Relaxed surfaces of LiEr3Ir2 (P-3m1)

Miller indices refer to the conventional cell with roughly a = 4.8 Å, c = 12.0 Å. A slab's termination, or an adsorbate's site, needn't be the most stable one. Unless it was free, the lattice is the bulk crystal's, which may come from another functional.

A (0001) slab (12 Er, 8 Ir and 4 Li atoms), relaxed in r2SCAN with the first 13 atoms held:
24
Lattice="4.7846 0 0 0 8.2872 0 0 0 27.2262" pbc="T T F"
Li 0 5.618 6.354
Er 0 0.152 7.484
Er 2.392 4.013 7.544
Ir 2.392 6.885 8.327
Ir 0 2.778 8.465
Er 2.392 1.347 9.396
Er 0 5.557 9.351
Ir 0 0 10.316
Ir 2.392 4.144 10.316
Er 0 2.762 11.245
Er 2.392 6.906 11.245
Ir 2.392 1.381 12.368
Ir 0 5.525 12.368
Er 0 0.02 13.245
Er 2.392 4.125 13.21
Li 0 2.769 14.241
Li 2.392 6.907 14.243
Er 0 5.564 15.242
Er 2.392 1.344 15.381
Ir 2.392 4.138 16.113
Ir 0 -0.001 16.268
Er 0 2.954 17.251
Er 2.392 6.704 17.279
Li 2.392 1.246 18.474

A (0001) slab with H added as an adsorbate (24 Er, 1 H, 16 Ir and 8 Li atoms), relaxed in r2SCAN with the first 26 atoms held:
49
Lattice="4.7846 8.2872 0 -4.7846 8.2872 0 0 0 27.2262" pbc="T T F"
Li 0 5.618 6.354
Li 0 13.905 6.354
Er 0 0.152 7.484
Er 0 8.439 7.484
Er -2.392 12.3 7.544
Er 2.392 12.3 7.544
Ir -2.392 6.885 8.327
Ir 2.392 6.885 8.327
Ir 0 2.778 8.465
Ir 0 11.066 8.465
Er 0 5.557 9.351
Er -2.392 9.634 9.396
Er 2.392 9.634 9.396
Er 0 13.844 9.351
Ir 0 0 10.316
Ir -2.392 4.144 10.316
Ir 2.392 4.144 10.316
Ir 0 8.287 10.316
Er 0 2.762 11.245
Er -2.392 6.906 11.245
Er 2.392 6.906 11.245
Er 0 11.05 11.245
Ir 0 5.525 12.368
Ir -2.392 9.668 12.368
Ir 2.392 9.668 12.368
Ir 0 13.812 12.368
Er 0 0.021 13.241
Er 0 8.306 13.242
Er -2.393 12.416 13.204
Er 2.393 12.416 13.204
Li 0 2.78 14.242
Li -2.385 6.906 14.26
Li 2.385 6.906 14.26
Li 0 11.002 14.281
Er 0 13.837 15.206
Er 0 5.55 15.269
Er -2.395 9.641 15.366
Er 2.395 9.641 15.366
Ir -2.386 4.142 16.109
Ir 2.386 4.142 16.109
Ir 0 8.323 16.312
Ir 0 16.55 16.26
Er 0 11.247 17.232
Er 0 2.921 17.255
Er -2.457 6.687 17.29
Er 2.457 6.687 17.29
H 0 6.928 17.295
Li -2.365 9.539 18.435
Li 2.365 9.539 18.435

A (0001) slab with H added as an adsorbate (24 Er, 1 H, 16 Ir and 8 Li atoms), relaxed in r2SCAN with the first 26 atoms held:
49
Lattice="4.7846 8.2872 0 -4.7846 8.2872 0 0 0 27.2262" pbc="T T F"
Li -2.392 9.537 6.271
Li 2.392 9.537 6.271
Er -2.392 6.706 7.448
Er 2.392 6.706 7.448
Er 0 2.95 7.479
Er 0 11.237 7.479
Ir 0 -0.001 8.463
Ir 0 8.286 8.463
Ir -2.392 12.423 8.613
Ir 2.392 12.423 8.613
Er -2.392 9.629 9.36
Er 2.392 9.629 9.36
Er 0 5.565 9.48
Er 0 13.853 9.48
Li 0 2.762 10.484
Li -2.392 6.906 10.484
Li 2.392 6.906 10.484
Li 0 11.05 10.484
Er 0 0 11.514
Er -2.392 4.144 11.514
Er 2.392 4.144 11.514
Er 0 8.287 11.514
Ir 0 5.525 12.358
Ir -2.392 9.668 12.358
Ir 2.392 9.668 12.358
Ir 0 13.812 12.358
Er 0.005 2.769 13.456
Er -2.392 6.89 13.506
Er 2.392 6.887 13.499
Er -0.005 11.056 13.456
Ir -2.392 12.405 14.441
Ir -2.392 4.171 14.469
Ir 0.001 8.282 14.462
Ir -0.001 16.57 14.462
Er -2.392 9.62 15.347
Er 2.392 9.65 15.289
Er 0.016 5.53 15.389
Er -0.016 13.817 15.389
Ir 0.008 2.756 16.267
Ir -0.008 11.043 16.267
Ir 2.392 6.881 16.416
Ir -2.392 6.794 16.455
Er 2.392 12.234 17.231
Er -2.392 12.274 17.214
Er -0.089 0.155 17.26
Er 0.089 8.442 17.26
H -2.392 8.14 17.457
Li -0.01 5.594 18.358
Li 0.01 13.881 18.358

A (0001) slab with H added as an adsorbate (24 Er, 1 H, 16 Ir and 8 Li atoms), relaxed in r2SCAN with the first 26 atoms held:
49
Lattice="4.7846 8.2872 0 -4.7846 8.2872 0 0 0 27.2262" pbc="T T F"
Li 0 5.618 6.354
Li 0 13.905 6.354
Er 0 0.152 7.484
Er 0 8.439 7.484
Er -2.392 12.3 7.544
Er 2.392 12.3 7.544
Ir -2.392 6.885 8.327
Ir 2.392 6.885 8.327
Ir 0 2.778 8.465
Ir 0 11.066 8.465
Er 0 5.557 9.351
Er -2.392 9.634 9.396
Er 2.392 9.634 9.396
Er 0 13.844 9.351
Ir 0 0 10.316
Ir -2.392 4.144 10.316
Ir 2.392 4.144 10.316
Ir 0 8.287 10.316
Er 0 2.762 11.245
Er -2.392 6.906 11.245
Er 2.392 6.906 11.245
Er 0 11.05 11.245
Ir 0 5.525 12.368
Ir -2.392 9.668 12.368
Ir 2.392 9.668 12.368
Ir 0 13.812 12.368
Er -0.004 0.022 13.229
Er -2.377 4.132 13.216
Er 2.379 4.136 13.192
Er 0.009 8.294 13.234
Li -0.009 11.044 14.243
Li 0.029 2.78 14.28
Li -2.395 6.914 14.261
Li 2.44 6.963 14.289
Er 0 13.814 15.204
Er -0.008 5.574 15.289
Er -2.362 9.63 15.373
Er 2.397 9.688 15.372
Ir -2.387 12.429 16.065
Ir -2.365 4.134 16.166
Ir 4.75 8.27 16.225
Ir 0.014 8.294 16.268
Er 0.156 2.952 17.304
Er -2.512 6.725 17.286
Er 2.482 6.754 17.256
H -3.699 8.963 17.313
Er -0.062 11.242 17.284
Li 2.486 9.718 18.384
Li -0.076 8.272 18.806

A (0001) slab with H added as an adsorbate (24 Er, 1 H, 16 Ir and 8 Li atoms), relaxed in r2SCAN with the first 26 atoms held:
49
Lattice="4.7846 8.2872 0 -4.7846 8.2872 0 0 0 27.2262" pbc="T T F"
Li 0 5.618 6.354
Li 0 13.905 6.354
Er 0 0.152 7.484
Er 0 8.439 7.484
Er -2.392 12.3 7.544
Er 2.392 12.3 7.544
Ir -2.392 6.885 8.327
Ir 2.392 6.885 8.327
Ir 0 2.778 8.465
Ir 0 11.066 8.465
Er 0 5.557 9.351
Er -2.392 9.634 9.396
Er 2.392 9.634 9.396
Er 0 13.844 9.351
Ir 0 0 10.316
Ir -2.392 4.144 10.316
Ir 2.392 4.144 10.316
Ir 0 8.287 10.316
Er 0 2.762 11.245
Er -2.392 6.906 11.245
Er 2.392 6.906 11.245
Er 0 11.05 11.245
Ir 0 5.525 12.368
Ir -2.392 9.668 12.368
Ir 2.392 9.668 12.368
Ir 0 13.812 12.368
Er 0 0.018 13.204
Er 0 8.306 13.24
Er -2.389 12.416 13.208
Er 2.389 12.416 13.208
Li 0 2.755 14.263
Li -2.393 6.907 14.267
Li 2.393 6.907 14.267
Li 0 11.073 14.255
Er 0 5.554 15.225
Er 0 13.868 15.27
Er -2.386 9.63 15.368
Er 2.386 9.63 15.368
Ir -2.394 12.424 16.121
Ir 2.394 12.424 16.121
Ir 0 8.273 16.273
Ir 0 0.03 16.426
Er 0 2.974 17.265
Er -2.346 6.685 17.306
Er 2.346 6.685 17.306
Er 0 11.242 17.27
H 0 0.032 18.102
Li -2.4 9.536 18.398
Li 2.4 9.536 18.398

A (0001) slab (24 Er, 16 Ir and 8 Li atoms), relaxed in r2SCAN with the first 26 atoms held:
48
Lattice="4.7846 8.2872 0 -4.7846 8.2872 0 0 0 27.2262" pbc="T T F"
Li -2.392 9.537 6.271
Li 2.392 9.537 6.271
Er -2.392 6.706 7.448
Er 2.392 6.706 7.448
Er 0 2.95 7.479
Er 0 11.237 7.479
Ir 0 -0.001 8.463
Ir 0 8.286 8.463
Ir -2.392 12.423 8.613
Ir 2.392 12.423 8.613
Er -2.392 9.629 9.36
Er 2.392 9.629 9.36
Er 0 5.565 9.48
Er 0 13.853 9.48
Li 0 2.762 10.484
Li -2.392 6.906 10.484
Li 2.392 6.906 10.484
Li 0 11.05 10.484
Er 0 0 11.514
Er -2.392 4.144 11.514
Er 2.392 4.144 11.514
Er 0 8.287 11.514
Ir 0 5.525 12.358
Ir -2.392 9.668 12.358
Ir 2.392 9.668 12.358
Ir 0 13.812 12.358
Er 0 2.772 13.455
Er -2.392 6.894 13.508
Er 2.392 6.895 13.507
Er 0 11.059 13.455
Ir -2.392 12.428 14.433
Ir 2.392 12.427 14.429
Ir -0.001 0.006 14.45
Ir 0.001 8.293 14.45
Er -2.392 9.643 15.324
Er 2.392 9.641 15.331
Er -0.001 5.554 15.389
Er 0.001 13.841 15.389
Ir 0.001 2.781 16.256
Ir -0.001 11.068 16.256
Ir -2.392 6.887 16.421
Ir 2.392 6.888 16.416
Er -2.392 12.293 17.197
Er 2.392 12.299 17.19
Er 0.003 0.162 17.252
Er -0.003 8.449 17.252
Li -0.004 5.629 18.378
Li 0.004 13.916 18.378

A (0001) slab with S added as an adsorbate (24 Er, 16 Ir, 8 Li and 1 S atoms), relaxed in r2SCAN with the first 26 atoms held:
49
Lattice="4.7846 8.2872 0 -4.7846 8.2872 0 0 0 27.2262" pbc="T T F"
Li 0 5.618 6.354
Li 0 13.905 6.354
Er 0 0.152 7.484
Er 0 8.439 7.484
Er -2.392 12.3 7.544
Er 2.392 12.3 7.544
Ir -2.392 6.885 8.327
Ir 2.392 6.885 8.327
Ir 0 2.778 8.465
Ir 0 11.066 8.465
Er 0 5.557 9.351
Er -2.392 9.634 9.396
Er 2.392 9.634 9.396
Er 0 13.844 9.351
Ir 0 0 10.316
Ir -2.392 4.144 10.316
Ir 2.392 4.144 10.316
Ir 0 8.287 10.316
Er 0 2.762 11.245
Er -2.392 6.906 11.245
Er 2.392 6.906 11.245
Er 0 11.05 11.245
Ir 0 5.525 12.368
Ir -2.392 9.668 12.368
Ir 2.392 9.668 12.368
Ir 0 13.812 12.368
Er 0.018 8.313 13.249
Er 4.767 8.313 13.249
Er -2.392 12.423 13.178
Er 2.392 12.397 13.223
Li -2.392 6.904 14.236
Li 0.024 2.782 14.306
Li 2.392 6.866 14.32
Li -0.024 11.07 14.306
Er -0.023 5.568 15.227
Er 0.023 13.855 15.227
Er -2.392 9.61 15.345
Er 2.392 9.633 15.433
Ir 2.392 4.176 16.029
Ir -2.392 4.15 16.149
Ir 0.002 8.286 16.286
Ir 4.783 8.286 16.286
Er 0.049 2.971 17.349
Er -2.392 6.755 17.273
Er -0.049 11.259 17.349
Er 2.392 6.613 17.366
Li 2.392 9.51 18.471
S -2.392 11.962 18.627
Li -2.392 9.596 18.707

A (0001) slab with S added as an adsorbate (24 Er, 16 Ir, 8 Li and 1 S atoms), relaxed in r2SCAN with the first 26 atoms held:
49
Lattice="4.7846 8.2872 0 -4.7846 8.2872 0 0 0 27.2262" pbc="T T F"
Li -2.392 9.537 6.271
Li 2.392 9.537 6.271
Er -2.392 6.706 7.448
Er 2.392 6.706 7.448
Er 0 2.95 7.479
Er 0 11.237 7.479
Ir 0 -0.001 8.463
Ir 0 8.286 8.463
Ir -2.392 12.423 8.613
Ir 2.392 12.423 8.613
Er -2.392 9.629 9.36
Er 2.392 9.629 9.36
Er 0 5.565 9.48
Er 0 13.853 9.48
Li 0 2.762 10.484
Li -2.392 6.906 10.484
Li 2.392 6.906 10.484
Li 0 11.05 10.484
Er 0 0 11.514
Er -2.392 4.144 11.514
Er 2.392 4.144 11.514
Er 0 8.287 11.514
Ir 0 5.525 12.358
Ir -2.392 9.668 12.358
Ir 2.392 9.668 12.358
Ir 0 13.812 12.358
Er 2.393 6.899 13.449
Er 0.014 2.769 13.471
Er -2.392 6.906 13.512
Er -0.014 11.056 13.471
Ir -2.392 4.159 14.426
Ir 0.018 8.289 14.464
Ir 4.767 8.289 14.463
Ir -2.392 12.425 14.451
Er 2.392 9.679 15.317
Er 0.003 5.543 15.376
Er -2.391 9.626 15.356
Er -0.003 13.83 15.376
Ir -0.004 2.772 16.286
Ir 2.397 6.943 16.323
Ir 0.001 11.057 16.287
Ir -2.391 6.907 16.412
Er 2.388 12.355 17.207
Er -0.032 0.142 17.281
Er 0.037 8.425 17.284
Er -2.396 12.233 17.274
Li 0.144 5.558 18.575
Li -0.171 13.857 18.573
S 2.374 6.263 18.745

A (0001) slab (24 Er, 16 Ir and 8 Li atoms), relaxed in r2SCAN with the first 26 atoms held:
48
Lattice="4.7846 8.2872 0 -4.7846 8.2872 0 0 0 27.2262" pbc="T T F"
Li 0 5.618 6.354
Li 0 13.905 6.354
Er 0 0.152 7.484
Er 0 8.439 7.484
Er -2.392 12.3 7.544
Er 2.392 12.3 7.544
Ir -2.392 6.885 8.327
Ir 2.392 6.885 8.327
Ir 0 2.778 8.465
Ir 0 11.066 8.465
Er 0 5.557 9.351
Er -2.392 9.634 9.396
Er 2.392 9.634 9.396
Er 0 13.844 9.351
Ir 0 0 10.316
Ir -2.392 4.144 10.316
Ir 2.392 4.144 10.316
Ir 0 8.287 10.316
Er 0 2.762 11.245
Er -2.392 6.906 11.245
Er 2.392 6.906 11.245
Er 0 11.05 11.245
Ir 0 5.525 12.368
Ir -2.392 9.668 12.368
Ir 2.392 9.668 12.368
Ir 0 13.812 12.368
Er -0.002 0.022 13.243
Er 0.002 8.309 13.243
Er -2.392 12.415 13.21
Er 2.392 12.414 13.21
Li -2.392 6.912 14.25
Li 0.003 2.77 14.252
Li 2.392 6.908 14.257
Li -0.003 11.058 14.252
Er -0.001 5.565 15.244
Er 0.001 13.852 15.244
Er -2.392 9.636 15.379
Er 2.392 9.638 15.386
Ir -2.392 12.428 16.12
Ir 2.392 12.428 16.121
Ir 0.003 8.29 16.265
Ir 4.781 8.29 16.265
Er 0.002 2.965 17.262
Er -2.392 6.709 17.286
Er 2.392 6.706 17.292
Er -0.002 11.252 17.262
Li -2.392 9.55 18.44
Li 2.392 9.547 18.474

A (01-11) slab (36 Er, 24 Ir and 12 Li atoms), relaxed in r2SCAN:
72
Lattice="9.5692 0 0 -2.3923 12.6444 0 0 0 27.0244" pbc="T T F"
Li 2.395 4.612 7.834
Li 7.173 4.592 7.844
Er -0.026 7.07 8.109
Er 4.808 7.061 8.108
Ir 7.173 12.334 8.079
Er 2.396 9.515 8.645
Er 7.173 9.653 8.607
Er -0.015 12.045 9.179
Er 4.798 12.047 9.187
Ir 4.782 4.64 9.345
Ir 0.002 4.661 9.336
Ir 2.394 6.968 9.576
Ir 7.173 6.997 9.592
Er -0.001 1.889 9.716
Er 4.787 1.951 9.826
Ir 0.019 9.303 10.132
Ir 4.765 9.305 10.138
Er 2.389 4.206 10.671
Er 7.181 4.22 10.677
Li 7.179 11.722 10.694
Li 2.391 11.655 10.785
Er -0.001 6.567 11.318
Er 4.785 6.567 11.321
Ir 2.415 1.3 11.489
Ir 7.154 1.308 11.503
Er 2.393 8.783 11.896
Er 7.176 8.803 11.879
Li -0.005 3.713 12.199
Li 4.79 3.743 12.23
Er -0.004 11.103 12.466
Er 4.788 11.113 12.477
Ir 2.394 5.964 12.984
Ir 7.176 5.971 12.98
Er 0.002 0.882 13.063
Er 4.782 0.885 13.085
Ir -0.012 8.357 13.512
Ir 4.796 8.361 13.512
Er 2.395 3.188 13.939
Er 7.175 3.192 13.961
Ir 7.178 10.747 14.044
Ir 2.391 10.754 14.041
Er -0.003 5.605 14.548
Er 4.789 5.615 14.558
Li 2.387 0.331 14.794
Li 7.182 0.36 14.825
Er 2.392 7.935 15.128
Er 7.178 7.915 15.145
Ir 0.023 2.766 15.522
Ir 4.762 2.774 15.535
Er 0 10.151 15.704
Er 4.785 10.151 15.706
Li 2.393 5.063 16.239
Li 7.175 4.996 16.33
Er 7.173 12.498 16.348
Er 2.396 12.512 16.353
Ir 0.019 7.413 16.886
Ir 4.765 7.415 16.893
Er 2.39 2.122 17.198
Er 7.178 2.184 17.308
Ir 2.39 9.75 17.448
Ir 7.181 9.721 17.433
Ir 0.003 12.078 17.679
Ir 4.782 12.057 17.688
Er -0.014 4.671 17.838
Er 4.8 4.673 17.845
Er 7.181 7.065 18.418
Er 2.389 7.203 18.38
Ir 7.181 4.384 18.945
Er 4.811 9.648 18.915
Er -0.023 9.657 18.916
Li 2.39 12.106 19.19
Li 7.181 12.126 19.18

A (01-11) slab with H added as an adsorbate (36 Er, 1 H, 24 Ir and 12 Li atoms), relaxed in r2SCAN with the first 37 atoms held:
73
Lattice="9.5692 0 0 -2.3923 12.6444 0 0 0 27.0244" pbc="T T F"
Li 2.395 4.612 6.584
Li 7.173 4.592 6.594
Ir 7.173 12.334 6.829
Er -0.026 7.07 6.859
Er 4.808 7.061 6.858
Er 2.396 9.515 7.395
Er 7.173 9.653 7.357
Er -0.015 12.045 7.929
Er 4.798 12.047 7.937
Ir 4.782 4.64 8.095
Ir 0.002 4.661 8.086
Ir 2.394 6.968 8.326
Ir 7.173 6.997 8.342
Er -0.001 1.889 8.466
Er 4.787 1.951 8.576
Ir 0.019 9.303 8.882
Ir 4.765 9.305 8.888
Er 2.389 4.206 9.421
Er 7.181 4.22 9.427
Li 7.179 11.722 9.444
Li 2.391 11.655 9.535
Er -0.001 6.567 10.068
Er 4.785 6.567 10.071
Ir 2.415 1.3 10.239
Ir 7.154 1.308 10.253
Er 2.393 8.783 10.646
Er 7.176 8.803 10.629
Li -0.005 3.713 10.949
Li 4.79 3.743 10.98
Er -0.004 11.103 11.216
Er 4.788 11.113 11.227
Ir 2.394 5.964 11.734
Ir 7.176 5.971 11.73
Er 0.002 0.882 11.813
Er 4.782 0.885 11.835
Ir -0.012 8.357 12.262
Ir 4.796 8.361 12.262
Er 2.395 3.198 12.692
Er 7.172 3.193 12.709
Ir 2.39 10.762 12.788
Ir 7.175 10.754 12.794
Er -0.001 5.607 13.296
Er 4.784 5.618 13.308
Li 2.384 0.341 13.547
Li 7.181 0.372 13.578
Er 2.39 7.934 13.879
Er 7.177 7.923 13.893
Ir 0.028 2.782 14.281
Ir 4.753 2.794 14.296
Er -0.001 10.159 14.452
Er 4.781 10.153 14.456
Li 2.394 5.058 15.02
Li 7.171 5.001 15.059
Er 2.395 12.526 15.102
Er 7.169 12.504 15.102
Ir 0.024 7.409 15.638
Ir 4.757 7.411 15.649
Er 2.387 2.142 15.933
Er 7.176 2.19 16.059
Ir 7.173 9.724 16.18
Ir 2.385 9.755 16.198
Ir -0.001 12.102 16.416
Ir 4.779 12.062 16.441
Er -0.03 4.677 16.558
Er 4.809 4.679 16.572
H 2.384 4.566 16.953
Er 2.383 7.231 17.128
Er 7.18 7.063 17.174
Ir 7.179 4.385 17.7
Er -0.032 9.667 17.663
Er 4.806 9.653 17.67
Li 2.384 12.122 17.937
Li 7.177 12.142 17.933

A (01-11) slab with H added as an adsorbate (36 Er, 1 H, 24 Ir and 12 Li atoms), relaxed in r2SCAN with the first 37 atoms held:
73
Lattice="9.5692 0 0 -2.3923 12.6444 0 0 0 27.0244" pbc="T T F"
Li 2.395 4.612 6.584
Li 7.173 4.592 6.594
Ir 7.173 12.334 6.829
Er -0.026 7.07 6.859
Er 4.808 7.061 6.858
Er 2.396 9.515 7.395
Er 7.173 9.653 7.357
Er -0.015 12.045 7.929
Er 4.798 12.047 7.937
Ir 4.782 4.64 8.095
Ir 0.002 4.661 8.086
Ir 2.394 6.968 8.326
Ir 7.173 6.997 8.342
Er -0.001 1.889 8.466
Er 4.787 1.951 8.576
Ir 0.019 9.303 8.882
Ir 4.765 9.305 8.888
Er 2.389 4.206 9.421
Er 7.181 4.22 9.427
Li 7.179 11.722 9.444
Li 2.391 11.655 9.535
Er -0.001 6.567 10.068
Er 4.785 6.567 10.071
Ir 2.415 1.3 10.239
Ir 7.154 1.308 10.253
Er 2.393 8.783 10.646
Er 7.176 8.803 10.629
Li -0.005 3.713 10.949
Li 4.79 3.743 10.98
Er -0.004 11.103 11.216
Er 4.788 11.113 11.227
Ir 2.394 5.964 11.734
Ir 7.176 5.971 11.73
Er 0.002 0.882 11.813
Er 4.782 0.885 11.835
Ir -0.012 8.357 12.262
Ir 4.796 8.361 12.262
Er 2.395 3.191 12.682
Er 7.174 3.193 12.71
Ir 7.177 10.749 12.794
Ir 2.389 10.76 12.79
Er -0.005 5.604 13.293
Er 4.789 5.616 13.305
Li 2.384 0.329 13.579
Li 7.181 0.362 13.577
Er 2.387 7.942 13.877
Er 7.181 7.923 13.892
Ir 0.015 2.77 14.266
Ir 4.767 2.78 14.278
Er -0.002 10.179 14.463
Er 4.781 10.151 14.455
Li 2.392 5.077 14.98
Li 7.176 4.994 15.076
Er 2.382 12.519 15.108
Er 7.182 12.5 15.103
Ir 0.019 7.411 15.628
Ir 4.763 7.416 15.64
Er 2.383 2.126 15.917
Er 7.178 2.182 16.053
Ir 7.17 9.719 16.177
Ir 2.39 9.755 16.199
Ir 4.781 12.045 16.444
Ir -0.001 12.141 16.517
Er -0.018 4.676 16.589
Er 4.799 4.673 16.589
Er 2.389 7.206 17.13
Er 7.177 7.063 17.166
Ir 7.177 4.379 17.695
Er -0.031 9.629 17.656
Er 4.81 9.64 17.666
Li 2.304 12.063 17.962
Li 7.253 12.08 17.951
H -0.001 11.887 18.234

A (01-11) slab with H added as an adsorbate (36 Er, 1 H, 24 Ir and 12 Li atoms), relaxed in r2SCAN with the first 37 atoms held:
73
Lattice="9.5692 0 0 -2.3923 12.6444 0 0 0 27.0244" pbc="T T F"
Li 2.395 4.612 6.584
Li 7.173 4.592 6.594
Ir 7.173 12.334 6.829
Er -0.026 7.07 6.859
Er 4.808 7.061 6.858
Er 2.396 9.515 7.395
Er 7.173 9.653 7.357
Er -0.015 12.045 7.929
Er 4.798 12.047 7.937
Ir 4.782 4.64 8.095
Ir 0.002 4.661 8.086
Ir 2.394 6.968 8.326
Ir 7.173 6.997 8.342
Er -0.001 1.889 8.466
Er 4.787 1.951 8.576
Ir 0.019 9.303 8.882
Ir 4.765 9.305 8.888
Er 2.389 4.206 9.421
Er 7.181 4.22 9.427
Li 7.179 11.722 9.444
Li 2.391 11.655 9.535
Er -0.001 6.567 10.068
Er 4.785 6.567 10.071
Ir 2.415 1.3 10.239
Ir 7.154 1.308 10.253
Er 2.393 8.783 10.646
Er 7.176 8.803 10.629
Li -0.005 3.713 10.949
Li 4.79 3.743 10.98
Er -0.004 11.103 11.216
Er 4.788 11.113 11.227
Ir 2.394 5.964 11.734
Ir 7.176 5.971 11.73
Er 0.002 0.882 11.813
Er 4.782 0.885 11.835
Ir -0.012 8.357 12.262
Ir 4.796 8.361 12.262
Er 2.399 3.192 12.683
Er 7.172 3.192 12.707
Ir 2.395 10.77 12.803
Ir 7.168 10.76 12.798
Er -0.007 5.608 13.297
Er 4.792 5.616 13.302
Li 2.418 0.342 13.548
Li 7.187 0.354 13.546
Er 2.378 7.934 13.877
Er 7.177 7.929 13.892
Ir 0.025 2.779 14.276
Ir 4.782 2.765 14.291
Er 0.001 10.168 14.446
Er 4.773 10.128 14.463
Li 2.395 5.072 14.975
Li 7.181 5.017 15.067
Er 7.194 12.514 15.105
Er 2.427 12.512 15.154
Ir -0.008 7.438 15.633
Ir 4.746 7.401 15.64
Er 2.399 2.14 15.932
Er 7.23 2.216 16.041
Ir 2.378 9.729 16.2
Ir 7.112 9.777 16.178
Ir 0.024 12.094 16.421
Er -0.004 4.69 16.585
Er 4.8 4.664 16.585
Ir 4.863 11.97 16.574
H 6.141 0.462 17.117
Er 2.359 7.185 17.133
Er 7.168 7.066 17.156
Er -0.07 9.649 17.639
Ir 7.189 4.383 17.679
Er 4.783 9.555 17.707
Li 2.346 11.925 17.993
Li 7.208 12.121 17.961

A (01-11) slab with H added as an adsorbate (36 Er, 1 H, 24 Ir and 12 Li atoms), relaxed in r2SCAN with the first 37 atoms held:
73
Lattice="9.5692 0 0 -2.3923 12.6444 0 0 0 27.0244" pbc="T T F"
Li 2.395 4.612 6.584
Li 7.173 4.592 6.594
Ir 7.173 12.334 6.829
Er -0.026 7.07 6.859
Er 4.808 7.061 6.858
Er 2.396 9.515 7.395
Er 7.173 9.653 7.357
Er -0.015 12.045 7.929
Er 4.798 12.047 7.937
Ir 4.782 4.64 8.095
Ir 0.002 4.661 8.086
Ir 2.394 6.968 8.326
Ir 7.173 6.997 8.342
Er -0.001 1.889 8.466
Er 4.787 1.951 8.576
Ir 0.019 9.303 8.882
Ir 4.765 9.305 8.888
Er 2.389 4.206 9.421
Er 7.181 4.22 9.427
Li 7.179 11.722 9.444
Li 2.391 11.655 9.535
Er -0.001 6.567 10.068
Er 4.785 6.567 10.071
Ir 2.415 1.3 10.239
Ir 7.154 1.308 10.253
Er 2.393 8.783 10.646
Er 7.176 8.803 10.629
Li -0.005 3.713 10.949
Li 4.79 3.743 10.98
Er -0.004 11.103 11.216
Er 4.788 11.113 11.227
Ir 2.394 5.964 11.734
Ir 7.176 5.971 11.73
Er 0.002 0.882 11.813
Er 4.782 0.885 11.835
Ir -0.012 8.357 12.262
Ir 4.796 8.361 12.262
Er 2.394 3.196 12.689
Er 7.171 3.186 12.7
Ir 2.39 10.768 12.788
Ir 7.173 10.758 12.796
Er 0.004 5.615 13.293
Er 4.776 5.626 13.304
Li 2.383 0.336 13.537
Li 7.176 0.363 13.567
Er 2.388 7.947 13.878
Er 7.175 7.939 13.892
Ir 0.025 2.772 14.262
Ir 4.75 2.783 14.278
Er 0 10.166 14.444
Er 4.774 10.16 14.45
Li 7.171 5.039 14.973
Li 2.392 5.072 15
Er 2.396 12.535 15.103
Er 7.162 12.515 15.093
Ir 0.02 7.44 15.629
Ir 4.754 7.445 15.641
Er 2.38 2.133 15.942
Er 7.17 2.212 16.063
Ir 7.169 9.748 16.17
Ir 2.38 9.784 16.207
Ir -0.003 12.086 16.415
Ir 4.778 12.054 16.443
Er -0.028 4.686 16.598
Er 4.797 4.691 16.611
Er 2.379 7.235 17.127
Er 7.176 7.061 17.162
Ir 7.172 4.398 17.677
Er -0.043 9.67 17.658
Er 4.807 9.655 17.661
Li 2.374 12.143 17.948
Li 7.179 12.171 17.934
H 7.175 4.049 19.279

A (01-11) slab with S added as an adsorbate (36 Er, 24 Ir, 12 Li and 1 S atoms), relaxed in r2SCAN with the first 37 atoms held:
73
Lattice="9.5692 0 0 -2.3923 12.6444 0 0 0 27.0244" pbc="T T F"
Li 2.395 4.612 6.584
Li 7.173 4.592 6.594
Ir 7.173 12.334 6.829
Er -0.026 7.07 6.859
Er 4.808 7.061 6.858
Er 2.396 9.515 7.395
Er 7.173 9.653 7.357
Er -0.015 12.045 7.929
Er 4.798 12.047 7.937
Ir 4.782 4.64 8.095
Ir 0.002 4.661 8.086
Ir 2.394 6.968 8.326
Ir 7.173 6.997 8.342
Er -0.001 1.889 8.466
Er 4.787 1.951 8.576
Ir 0.019 9.303 8.882
Ir 4.765 9.305 8.888
Er 2.389 4.206 9.421
Er 7.181 4.22 9.427
Li 7.179 11.722 9.444
Li 2.391 11.655 9.535
Er -0.001 6.567 10.068
Er 4.785 6.567 10.071
Ir 2.415 1.3 10.239
Ir 7.154 1.308 10.253
Er 2.393 8.783 10.646
Er 7.176 8.803 10.629
Li -0.005 3.713 10.949
Li 4.79 3.743 10.98
Er -0.004 11.103 11.216
Er 4.788 11.113 11.227
Ir 2.394 5.964 11.734
Ir 7.176 5.971 11.73
Er 0.002 0.882 11.813
Er 4.782 0.885 11.835
Ir -0.012 8.357 12.262
Ir 4.796 8.361 12.262
Er 2.395 3.199 12.715
Er 7.171 3.197 12.699
Ir 2.39 10.759 12.786
Ir 7.176 10.754 12.791
Er 0.005 5.609 13.293
Er 4.778 5.62 13.305
Li 2.385 0.353 13.552
Li 7.18 0.38 13.566
Er 2.391 7.933 13.889
Er 7.176 7.924 13.89
Ir 0.018 2.766 14.269
Ir 4.763 2.778 14.284
Er -0.001 10.162 14.443
Er 4.782 10.16 14.445
Li 7.172 5.023 15.032
Li 2.394 5.044 15.05
Er 2.396 12.526 15.098
Er 7.169 12.507 15.096
Ir 0.017 7.436 15.638
Ir 4.762 7.44 15.646
Er 2.387 2.138 16.015
Er 7.175 2.189 16.038
Ir 7.175 9.74 16.168
Ir 2.382 9.77 16.177
Ir -0.003 12.08 16.425
Ir 4.781 12.065 16.434
Er -0.066 4.679 16.561
Er 4.844 4.682 16.572
Er 7.176 7.086 17.165
Er 2.385 7.2 17.152
S 2.385 4.434 17.616
Ir 7.177 4.382 17.714
Er -0.026 9.66 17.654
Er 4.799 9.662 17.657
Li 2.387 12.099 17.925
Li 7.171 12.129 17.926
